Relaxed surfaces of MgMnTi2O6 (R3)

Miller indices refer to the conventional cell with roughly a = 5.2 Å, c = 14.2 Å. A slab's termination, or an adsorbate's site, needn't be the most stable one. Unless it was free, the lattice is the bulk crystal's, which may come from another functional.

A (10-11) slab (8 Mg, 8 Mn, 48 O and 16 Ti atoms), relaxed in r2SCAN+U with the first 32 atoms held:
80
Lattice="-4.7158 9.0616 0 -6.3482 -9.0616 0 0 0 22.6145" pbc="T T F"
Ti -4.852 -2.525 8.574
Ti -7.21 2.006 8.574
Ti -1.678 2.006 8.574
Ti -4.035 6.537 8.574
O -6.08 -7.764 8.86
O -8.438 -3.233 8.86
O -2.906 -3.233 8.86
O -5.264 1.297 8.86
Mg -5.532 -5.758 9.459
Mg -7.89 -1.227 9.459
Mg -2.358 -1.227 9.459
Mg -4.716 3.304 9.459
O -5.598 -3.731 9.808
O -7.956 0.8 9.808
O -2.424 0.8 9.808
O -4.782 5.33 9.808
O -7.49 -6.06 10.332
O -9.848 -1.529 10.332
O -4.316 -1.529 10.332
O -6.674 3.001 10.332
Mn -7.682 -3.998 10.66
Mn -10.04 0.533 10.66
Mn -4.508 0.533 10.66
Mn -6.866 5.064 10.66
O -4.699 -6.423 11.219
O -7.057 -1.892 11.219
O -1.525 -1.892 11.219
O -3.883 2.639 11.219
Ti -5.15 -2.68 11.56
Ti -7.508 1.851 11.56
Ti -1.976 1.851 11.56
Ti -4.334 6.381 11.56
O -7.672 -3.092 6.129
O -10.038 1.433 6.13
O -4.497 1.438 6.129
O -6.862 5.963 6.13
Mn -5.318 -5.69 6.571
Mn -7.672 -1.156 6.571
Mn -2.142 -1.161 6.572
Mn -4.498 3.373 6.573
O -4.685 -3.749 7.085
O -7.038 0.784 7.083
O -1.511 0.781 7.086
O -3.864 5.314 7.083
Ti -8.325 -4.19 7.331
Ti -10.687 0.336 7.334
Ti -5.151 0.34 7.331
Ti -7.513 4.866 7.334
O -6.964 -5.511 7.738
O -9.319 -0.979 7.738
O -3.789 -0.98 7.74
O -6.145 3.551 7.739
O -6.287 -1.427 8.167
O -8.644 3.103 8.165
O -3.114 3.103 8.168
O -5.471 7.633 8.165
O -3.713 -3.731 12.077
O -6.072 0.799 12.079
O -0.539 0.799 12.077
O -2.897 5.33 12.078
O -6.194 -4.195 12.44
O -8.552 0.336 12.439
O -3.02 0.336 12.439
O -5.378 4.868 12.438
Ti -4.83 -5.531 12.795
Ti -7.189 -1.001 12.796
Ti -1.656 -1 12.795
Ti -4.015 3.53 12.795
O -5.299 -1.426 13.026
O -7.654 3.109 13.024
O -2.124 3.107 13.024
O -4.481 7.636 13.026
Mg -7.827 -4.006 13.456
Mg -10.183 0.523 13.455
Mg -4.652 0.523 13.455
Mg -7.009 5.057 13.456
O -5.45 -6.646 13.985
O -7.813 -2.115 13.985
O -2.279 -2.112 13.985
O -4.636 2.416 13.985

A (10-11) slab (8 Mg, 8 Mn, 48 O and 16 Ti atoms), relaxed in r2SCAN+U with the first 24 atoms held:
80
Lattice="-4.7158 9.0616 0 -6.3482 -9.0616 0 0 0 22.6145" pbc="T T F"
O -5.45 -6.646 6.129
O -7.813 -2.115 6.129
O -2.279 -2.112 6.129
O -4.636 2.416 6.129
Mg -7.827 -4.006 6.659
Mg -10.183 0.523 6.659
Mg -4.652 0.523 6.659
Mg -7.009 5.057 6.659
O -5.299 -1.426 7.089
O -7.654 3.109 7.09
O -2.124 3.107 7.09
O -4.481 7.636 7.089
Ti -4.83 -5.531 7.319
Ti -7.189 -1.001 7.319
Ti -1.656 -1 7.319
Ti -4.015 3.53 7.319
O -6.194 -4.195 7.675
O -8.552 0.336 7.676
O -3.02 0.336 7.675
O -5.378 4.868 7.676
O -3.713 -3.731 8.037
O -6.072 0.799 8.036
O -0.539 0.799 8.037
O -2.897 5.33 8.036
Ti -5.13 -2.651 8.511
Ti -7.487 1.88 8.51
Ti -1.955 1.88 8.51
Ti -4.313 6.411 8.51
O -4.732 -6.467 8.904
O -7.091 -1.937 8.903
O -1.558 -1.937 8.903
O -3.916 2.594 8.904
Mn -7.67 -4.007 9.469
Mn -10.027 0.525 9.469
Mn -4.496 0.525 9.469
Mn -6.853 5.055 9.469
O -7.525 -6.046 9.822
O -9.883 -1.514 9.822
O -4.351 -1.514 9.822
O -6.708 3.016 9.822
O -5.589 -3.738 10.283
O -7.946 0.793 10.283
O -2.415 0.793 10.284
O -4.772 5.324 10.284
Mg -5.552 -5.744 10.632
Mg -7.91 -1.214 10.631
Mg -2.378 -1.213 10.631
Mg -4.735 3.317 10.632
O -6.06 -7.697 11.21
O -8.418 -3.166 11.21
O -2.886 -3.166 11.21
O -5.244 1.365 11.211
Ti -4.892 -2.54 11.577
Ti -7.25 1.991 11.577
Ti -1.718 1.991 11.576
Ti -4.076 6.522 11.577
O -6.299 -1.407 11.946
O -8.657 3.124 11.946
O -3.125 3.124 11.946
O -5.483 7.654 11.946
O -6.979 -5.503 12.389
O -9.337 -0.972 12.389
O -3.805 -0.972 12.389
O -6.163 3.559 12.389
Ti -8.312 -4.163 12.734
Ti -10.67 0.368 12.734
Ti -5.138 0.368 12.734
Ti -7.496 4.899 12.734
O -4.674 -3.741 13.035
O -7.032 0.79 13.035
O -1.5 0.79 13.035
O -3.858 5.321 13.035
Mn -5.319 -5.679 13.538
Mn -7.677 -1.148 13.538
Mn -2.145 -1.148 13.538
Mn -4.503 3.383 13.538
O -7.664 -3.089 13.958
O -10.022 1.442 13.958
O -4.49 1.442 13.958
O -6.848 5.973 13.958

A (10-11) slab with H2O added as an adsorbate (2 H, 8 Mg, 8 Mn, 49 O and 16 Ti atoms), relaxed in r2SCAN+U with the first 24 atoms held:
83
Lattice="-4.7158 9.0616 0 -6.3482 -9.0616 0 0 0 22.6145" pbc="T T F"
O -5.45 -6.646 6.129
O -7.813 -2.115 6.129
O -2.279 -2.112 6.129
O -4.636 2.416 6.129
Mg -7.827 -4.006 6.659
Mg -10.183 0.523 6.659
Mg -4.652 0.523 6.659
Mg -7.009 5.057 6.659
O -5.299 -1.426 7.089
O -7.654 3.109 7.09
O -2.124 3.107 7.09
O -4.481 7.636 7.089
Ti -4.83 -5.531 7.319
Ti -7.189 -1.001 7.319
Ti -1.656 -1 7.319
Ti -4.015 3.53 7.319
O -6.194 -4.195 7.675
O -8.552 0.336 7.676
O -3.02 0.336 7.675
O -5.378 4.868 7.676
O -3.713 -3.731 8.037
O -6.072 0.799 8.036
O -0.539 0.799 8.037
O -2.897 5.33 8.036
Ti -5.128 -2.65 8.513
Ti -7.486 1.88 8.506
Ti -1.952 1.882 8.51
Ti -4.314 6.413 8.516
O -4.728 -6.466 8.904
O -7.092 -1.936 8.905
O -1.558 -1.928 8.912
O -3.917 2.596 8.904
Mn -7.673 -4.004 9.466
Mn -10.028 0.524 9.465
Mn -4.476 0.514 9.451
Mn -6.854 5.063 9.469
O -7.516 -6.04 9.808
O -9.893 -1.512 9.83
O -4.346 -1.52 9.824
O -6.707 3.013 9.821
O -5.588 -3.738 10.283
O -7.944 0.788 10.277
O -2.414 0.792 10.271
O -4.778 5.332 10.29
Mg -5.557 -5.747 10.63
Mg -7.917 -1.218 10.633
Mg -4.736 3.32 10.629
Mg -2.37 -1.21 10.679
O -6.055 -7.701 11.202
O -8.417 -3.167 11.214
O -2.887 -3.174 11.217
O -5.232 1.338 11.201
Ti -4.879 -2.557 11.58
Ti -7.252 1.981 11.567
Ti -1.717 1.995 11.567
Ti -4.083 6.525 11.597
O -6.285 -1.395 11.952
O -8.656 3.109 11.954
O -3.133 3.128 11.951
O -5.494 7.64 12.023
O -6.976 -5.496 12.378
O -9.341 -0.973 12.379
O -3.801 -0.988 12.399
O -6.149 3.523 12.366
Ti -8.316 -4.168 12.731
Ti -5.15 0.329 12.696
Ti -10.698 0.362 12.73
Ti -7.502 4.849 12.723
O -4.684 -3.756 13.028
O -7.027 0.78 13.029
O -1.509 0.826 12.991
O -3.861 5.315 13.043
Mn -5.333 -5.7 13.54
Mn -7.69 -1.154 13.533
Mn -4.507 3.362 13.533
Mn -2.175 -1.222 13.66
O -7.668 -3.092 13.958
O -10.037 1.425 13.962
O -4.49 1.396 13.993
O -6.843 5.835 13.991
H -3.519 0.554 14.93
O -2.917 -0.146 15.354
H -3.436 -0.593 16.027

A (10-11) slab with H2O added as an adsorbate (2 H, 8 Mg, 8 Mn, 49 O and 16 Ti atoms), relaxed in r2SCAN+U with the first 24 atoms held:
83
Lattice="-4.7158 9.0616 0 -6.3482 -9.0616 0 0 0 22.6145" pbc="T T F"
O -5.45 -6.646 6.129
O -7.813 -2.115 6.129
O -2.279 -2.112 6.129
O -4.636 2.416 6.129
Mg -7.827 -4.006 6.659
Mg -10.183 0.523 6.659
Mg -4.652 0.523 6.659
Mg -7.009 5.057 6.659
O -5.299 -1.426 7.089
O -7.654 3.109 7.09
O -2.124 3.107 7.09
O -4.481 7.636 7.089
Ti -4.83 -5.531 7.319
Ti -7.189 -1.001 7.319
Ti -1.656 -1 7.319
Ti -4.015 3.53 7.319
O -6.194 -4.195 7.675
O -8.552 0.336 7.676
O -3.02 0.336 7.675
O -5.378 4.868 7.676
O -3.713 -3.731 8.037
O -6.072 0.799 8.036
O -0.539 0.799 8.037
O -2.897 5.33 8.036
Ti -5.133 -2.655 8.508
Ti -7.485 1.881 8.513
Ti -1.959 1.875 8.49
Ti -4.309 6.416 8.521
O -4.732 -6.467 8.903
O -7.094 -1.935 8.908
O -1.555 -1.932 8.905
O -3.919 2.593 8.9
Mn -7.694 -3.987 9.508
Mn -10.021 0.521 9.468
Mn -4.498 0.524 9.471
Mn -6.854 5.06 9.464
O -7.528 -6.039 9.799
O -9.867 -1.514 9.822
O -4.346 -1.517 9.814
O -6.706 3.024 9.824
O -5.588 -3.729 10.275
O -7.945 0.797 10.279
O -2.407 0.793 10.271
O -4.777 5.341 10.296
Mg -5.554 -5.734 10.62
Mg -7.914 -1.214 10.644
Mg -2.369 -1.213 10.637
Mg -4.749 3.326 10.63
O -6.065 -7.698 11.203
O -2.872 -3.17 11.211
O -5.252 1.364 11.208
O -8.432 -3.172 11.271
Ti -1.727 2.035 11.515
Ti -4.879 -2.547 11.569
Ti -7.252 1.998 11.579
Ti -4.058 6.516 11.607
O -8.66 3.131 11.934
O -3.147 3.11 11.899
O -6.291 -1.411 11.96
O -5.472 7.71 11.976
O -6.962 -5.464 12.318
O -3.793 -0.979 12.349
O -9.342 -0.946 12.402
O -6.162 3.554 12.426
Ti -5.159 0.327 12.708
Ti -10.691 0.381 12.728
Ti -7.477 4.912 12.748
Ti -8.316 -4.18 12.834
O -4.662 -3.735 13.035
O -7.056 0.789 13.022
O -3.869 5.337 13.048
O -1.537 0.887 13.086
Mn -5.319 -5.668 13.502
Mn -7.685 -1.134 13.545
Mn -2.158 -1.111 13.532
Mn -4.482 3.307 13.565
O -5.357 -7.596 13.971
O -7.652 -3.058 14.003
O -2.138 -3.051 13.963
O -4.512 1.325 13.986
H -2.034 2.317 14.205
O -2.33 3.221 14.502
H -2.062 3.356 15.416

A (10-11) slab with H2O added as an adsorbate (2 H, 8 Mg, 8 Mn, 49 O and 16 Ti atoms), relaxed in r2SCAN+U with the first 24 atoms held:
83
Lattice="-4.7158 9.0616 0 -6.3482 -9.0616 0 0 0 22.6145" pbc="T T F"
O -7.672 -3.092 6.129
O -10.038 1.433 6.13
O -4.497 1.438 6.129
O -6.862 5.963 6.13
Mn -5.318 -5.69 6.571
Mn -7.672 -1.156 6.571
Mn -2.142 -1.161 6.572
Mn -4.498 3.373 6.573
O -4.685 -3.749 7.085
O -7.038 0.784 7.083
O -1.511 0.781 7.086
O -3.864 5.314 7.083
Ti -8.325 -4.19 7.331
Ti -10.687 0.336 7.334
Ti -5.151 0.34 7.331
Ti -7.513 4.866 7.334
O -6.964 -5.511 7.738
O -9.319 -0.979 7.738
O -3.789 -0.98 7.74
O -6.145 3.551 7.739
O -6.287 -1.427 8.167
O -8.644 3.103 8.165
O -3.114 3.103 8.168
O -5.471 7.633 8.165
Ti -7.237 1.975 8.546
Ti -1.707 1.973 8.548
Ti -4.062 6.502 8.549
Ti -4.877 -2.561 8.558
O -6.058 -7.728 8.868
O -8.408 -3.198 8.868
O -2.878 -3.211 8.878
O -5.233 1.333 8.866
Mg -5.548 -5.76 9.45
Mg -4.752 3.315 9.438
Mg -7.904 -1.23 9.45
Mg -2.373 -1.237 9.451
O -5.558 -3.762 9.846
O -7.935 0.77 9.82
O -2.398 0.777 9.843
O -4.757 5.314 9.832
O -7.509 -6.058 10.299
O -9.857 -1.531 10.299
O -4.32 -1.543 10.314
O -6.69 3.001 10.283
Mn -7.653 -4.013 10.618
Mn -10.022 0.514 10.616
Mn -4.492 0.503 10.612
Mn -6.867 5.039 10.681
O -4.729 -6.495 11.158
O -7.077 -1.967 11.169
O -1.544 -1.951 11.167
O -3.919 2.59 11.16
Ti -7.475 1.865 11.597
Ti -1.939 1.882 11.618
Ti -4.314 6.424 11.615
Ti -5.099 -2.66 11.652
O -6.059 0.768 12.064
O -0.535 0.791 12.085
O -2.913 5.29 12.08
O -3.697 -3.742 12.171
O -6.18 -4.197 12.445
O -8.543 0.327 12.442
O -3.023 0.372 12.449
O -5.384 4.881 12.436
Ti -4.827 -5.547 12.729
Ti -7.212 -1.02 12.73
Ti -1.681 -0.984 12.726
Ti -4.034 3.554 12.69
O -5.306 -1.419 13.048
O -7.651 3.071 12.979
O -2.15 3.112 13.037
O -4.486 7.648 13.026
Mg -7.825 -4.006 13.437
Mg -10.176 0.537 13.444
Mg -4.664 0.557 13.441
Mg -6.972 5.079 13.601
O -5.446 -6.63 13.949
O -7.828 -2.113 13.945
O -2.285 -2.023 13.969
O -4.684 2.477 13.978
H -5.699 3.362 14.847
O -6.291 4.092 15.238
H -5.787 4.525 15.93

A (10-11) slab with NH3 added as an adsorbate (3 H, 8 Mg, 8 Mn, 1 N, 48 O and 16 Ti atoms), relaxed in r2SCAN+U with the first 24 atoms held:
84
Lattice="-4.7158 9.0616 0 -6.3482 -9.0616 0 0 0 22.6145" pbc="T T F"
O -5.45 -6.646 6.129
O -7.813 -2.115 6.129
O -2.279 -2.112 6.129
O -4.636 2.416 6.129
Mg -7.827 -4.006 6.659
Mg -10.183 0.523 6.659
Mg -4.652 0.523 6.659
Mg -7.009 5.057 6.659
O -5.299 -1.426 7.089
O -7.654 3.109 7.09
O -2.124 3.107 7.09
O -4.481 7.636 7.089
Ti -4.83 -5.531 7.319
Ti -7.189 -1.001 7.319
Ti -1.656 -1 7.319
Ti -4.015 3.53 7.319
O -6.194 -4.195 7.675
O -8.552 0.336 7.676
O -3.02 0.336 7.675
O -5.378 4.868 7.676
O -3.713 -3.731 8.037
O -6.072 0.799 8.036
O -0.539 0.799 8.037
O -2.897 5.33 8.036
Ti -5.128 -2.651 8.504
Ti -7.483 1.883 8.515
Ti -1.958 1.88 8.515
Ti -4.31 6.411 8.507
O -4.732 -6.467 8.905
O -7.085 -1.937 8.904
O -1.559 -1.935 8.904
O -3.918 2.605 8.915
Mn -7.669 -4.007 9.461
Mn -10.027 0.526 9.465
Mn -4.497 0.533 9.47
Mn -6.837 5.044 9.455
O -7.541 -6.042 9.834
O -9.87 -1.508 9.801
O -4.351 -1.522 9.816
O -6.701 3.01 9.834
O -5.584 -3.75 10.276
O -7.943 0.79 10.28
O -2.425 0.803 10.292
O -4.772 5.324 10.269
Mg -5.56 -5.751 10.63
Mg -7.909 -1.217 10.628
Mg -2.384 -1.216 10.627
Mg -4.73 3.325 10.69
O -6.067 -7.696 11.211
O -8.408 -3.17 11.201
O -2.871 -3.204 11.207
O -5.241 1.356 11.224
Ti -4.881 -2.571 11.568
Ti -7.243 1.974 11.584
Ti -1.73 1.994 11.598
Ti -4.079 6.538 11.557
O -8.65 3.122 11.95
O -5.493 7.673 11.946
O -6.293 -1.441 11.968
O -3.142 3.111 12.052
O -3.787 -1.019 12.337
O -6.989 -5.501 12.382
O -9.333 -0.959 12.368
O -6.159 3.526 12.439
Ti -8.36 -4.173 12.722
Ti -5.157 0.282 12.705
Ti -10.677 0.362 12.726
Ti -7.49 4.87 12.727
O -4.665 -3.758 13.037
O -7.051 0.759 13.022
O -1.509 0.791 13.044
O -3.875 5.384 12.974
Mn -5.331 -5.695 13.526
Mn -7.698 -1.183 13.537
Mn -2.162 -1.151 13.528
Mn -4.539 3.219 13.681
O -7.73 -3.118 13.99
O -4.488 1.217 14.009
O -10.036 1.431 13.966
O -6.854 5.959 13.987
H -5.564 5.111 15.097
N -4.862 4.446 15.457
H -4.029 4.986 15.666
H -5.202 4.04 16.32

A (10-11) slab with NH3 added as an adsorbate (3 H, 8 Mg, 8 Mn, 1 N, 48 O and 16 Ti atoms), relaxed in r2SCAN+U with the first 24 atoms held:
84
Lattice="-4.7158 9.0616 0 -6.3482 -9.0616 0 0 0 22.6145" pbc="T T F"
O -7.672 -3.092 6.129
O -10.038 1.433 6.13
O -4.497 1.438 6.129
O -6.862 5.963 6.13
Mn -5.318 -5.69 6.571
Mn -7.672 -1.156 6.571
Mn -2.142 -1.161 6.572
Mn -4.498 3.373 6.573
O -4.685 -3.749 7.085
O -7.038 0.784 7.083
O -1.511 0.781 7.086
O -3.864 5.314 7.083
Ti -8.325 -4.19 7.331
Ti -10.687 0.336 7.334
Ti -5.151 0.34 7.331
Ti -7.513 4.866 7.334
O -6.964 -5.511 7.738
O -9.319 -0.979 7.738
O -3.789 -0.98 7.74
O -6.145 3.551 7.739
O -6.287 -1.427 8.167
O -8.644 3.103 8.165
O -3.114 3.103 8.168
O -5.471 7.633 8.165
Ti -4.879 -2.553 8.544
Ti -4.063 6.503 8.546
Ti -7.232 1.97 8.556
Ti -1.708 1.971 8.554
O -6.052 -7.729 8.868
O -8.415 -3.197 8.867
O -2.875 -3.198 8.866
O -5.233 1.319 8.879
Mg -5.548 -5.76 9.45
Mg -7.908 -1.228 9.449
Mg -2.389 -1.217 9.444
Mg -4.729 3.293 9.453
O -5.579 -3.761 9.82
O -7.913 0.77 9.846
O -2.401 0.781 9.844
O -4.752 5.31 9.836
O -7.5 -6.062 10.299
O -9.867 -1.522 10.297
O -4.328 -1.53 10.28
O -6.677 2.986 10.312
Mn -7.67 -4.02 10.617
Mn -10.016 0.52 10.617
Mn -6.841 5.039 10.609
Mn -4.502 0.506 10.684
O -4.716 -6.5 11.169
O -7.093 -1.97 11.158
O -1.56 -1.933 11.168
O -3.902 2.577 11.171
Ti -5.111 -2.677 11.59
Ti -7.459 1.869 11.645
Ti -1.948 1.889 11.625
Ti -4.308 6.434 11.619
O -3.698 -3.776 12.059
O -0.545 0.769 12.075
O -2.896 5.343 12.101
O -6.053 0.787 12.177
O -6.182 -4.206 12.446
O -8.535 0.33 12.443
O -5.381 4.908 12.417
O -3.023 0.365 12.49
Ti -4.853 -5.553 12.73
Ti -7.172 -1.014 12.721
Ti -1.697 -0.993 12.725
Ti -4.024 3.576 12.71
O -5.287 -1.472 12.963
O -7.661 3.104 13.047
O -2.116 3.132 13.019
O -4.51 7.649 13.047
Mg -7.813 -3.979 13.445
Mg -10.182 0.525 13.432
Mg -7.01 5.062 13.43
Mg -4.628 0.625 13.607
O -5.462 -6.644 13.951
O -7.759 -2.085 13.979
O -2.312 -2.094 13.971
O -4.648 2.577 13.977
H -3.625 -1.157 15.072
N -4.33 -0.479 15.402
H -5.151 -1.025 15.641
H -3.99 -0.04 16.248

A (10-11) slab (8 Mg, 8 Mn, 48 O and 16 Ti atoms), relaxed in r2SCAN+U with the first 24 atoms held:
80
Lattice="-4.7158 9.0616 0 -6.3482 -9.0616 0 0 0 22.6145" pbc="T T F"
O -7.672 -3.092 6.129
O -10.038 1.433 6.13
O -4.497 1.438 6.129
O -6.862 5.963 6.13
Mn -5.318 -5.69 6.571
Mn -7.672 -1.156 6.571
Mn -2.142 -1.161 6.572
Mn -4.498 3.373 6.573
O -4.685 -3.749 7.085
O -7.038 0.784 7.083
O -1.511 0.781 7.086
O -3.864 5.314 7.083
Ti -8.325 -4.19 7.331
Ti -10.687 0.336 7.334
Ti -5.151 0.34 7.331
Ti -7.513 4.866 7.334
O -6.964 -5.511 7.738
O -9.319 -0.979 7.738
O -3.789 -0.98 7.74
O -6.145 3.551 7.739
O -6.287 -1.427 8.167
O -8.644 3.103 8.165
O -3.114 3.103 8.168
O -5.471 7.633 8.165
Ti -4.061 6.503 8.55
Ti -4.879 -2.558 8.551
Ti -7.234 1.973 8.55
Ti -1.705 1.972 8.55
O -6.052 -7.729 8.867
O -8.409 -3.197 8.867
O -2.879 -3.198 8.867
O -5.235 1.333 8.867
Mg -5.547 -5.76 9.451
Mg -7.904 -1.23 9.453
Mg -2.373 -1.23 9.452
Mg -4.73 3.302 9.454
O -5.57 -3.758 9.837
O -7.927 0.773 9.836
O -2.395 0.773 9.838
O -4.752 5.305 9.836
O -7.5 -6.066 10.301
O -9.857 -1.535 10.301
O -4.325 -1.535 10.302
O -6.683 2.996 10.301
Mn -7.663 -4.021 10.619
Mn -10.021 0.51 10.618
Mn -4.489 0.51 10.618
Mn -6.846 5.041 10.618
O -4.718 -6.497 11.166
O -7.076 -1.966 11.167
O -1.543 -1.966 11.166
O -3.902 2.565 11.167
Ti -5.11 -2.658 11.624
Ti -7.468 1.872 11.623
Ti -1.936 1.872 11.623
Ti -4.294 6.403 11.623
O -3.703 -3.761 12.073
O -6.061 0.769 12.072
O -0.528 0.77 12.073
O -2.887 5.301 12.073
O -6.178 -4.195 12.457
O -8.536 0.336 12.458
O -3.004 0.336 12.458
O -5.362 4.867 12.456
Ti -4.85 -5.552 12.731
Ti -7.208 -1.022 12.733
Ti -1.676 -1.021 12.732
Ti -4.034 3.51 12.733
O -5.302 -1.428 13.036
O -7.659 3.103 13.034
O -2.128 3.103 13.035
O -4.485 7.634 13.035
Mg -7.825 -4.009 13.446
Mg -10.182 0.522 13.446
Mg -4.651 0.523 13.445
Mg -7.008 5.053 13.445
O -5.462 -6.642 13.946
O -7.82 -2.112 13.948
O -2.288 -2.112 13.946
O -4.647 2.42 13.947
